Crystal record: Y2NiPtGa4Al8 (I4/mmm)

Y2NiPtGa4Al8 was built from YPdGa2Al4 (P4/mmm; itself a constructed crystal) by replacing 50% of the Pd by Pt in an ordered pattern, then replacing Pd by Ni.

VASP relaxed the cell in r2SCAN, with PBE PAW potentials (Al, Ni, Ga_d, Y_sv, Pt), a 500 eV cutoff, Gaussian smearing of 0.1 eV. A copy was also relaxed with PBEsol (VASP) and the machine-learned potential SevenNet-l3i5.

Computing times, on virtual CPUs of a shared Intel Xeon server
Method | k-points | One run
r2SCAN (VASP) | 6×6×6 | not given
r2SCAN (GPAW) | 6×6×6 | 9.2 min on 8 CPUs
PBEsol (VASP) | 6×6×6 | not given
SevenNet-l3i5 | n/a | under 1 s on 1 CPU
One run is the wall time to compute the 16-atom cell from scratch, at fixed geometry with those k-points, plus any analysis of its bands, orbitals and charges, which differs between methods.

In a related crystal, the density of states within 0.4 eV of E_F still moved on a denser k-mesh. The properties listed below are for a state with no moment on Ni. The density of states is a broadened average over interpolated bands, and can be 20% or more from the value at the Fermi level itself.

Formation energy (eV/atom): r2SCAN gives −0.633, PBEsol gives −0.575, SevenNet-l3i5 gives −0.575
Volume per atom (Å³): r2SCAN gives 17.64, PBEsol gives 17.49, SevenNet-l3i5 gives 18.04
Bulk modulus (GPa): SevenNet-l3i5 gives 98
Density of states within 0.4 eV of E_F (states/eV per atom): r2SCAN gives 0.21, PBEsol gives 0.24

It has no band gap in r2SCAN.

At 0 K, SevenNet-l3i5 finds it unstable, with imaginary vibration in a supercell of 64 atoms (down to 40i cm⁻¹).

The crystal is tetragonal, I4/mmm (No. 139), with a = 5.855 Å, c = 16.460 Å. Its sites are Al 16m (0.257, 0.257, 0.0831); Ga 8g (0, 1/2, 0.1773); Y 4e (0, 0, 0.2477); Pt 2a (0, 0, 0); Ni 2b (0, 0, 1/2).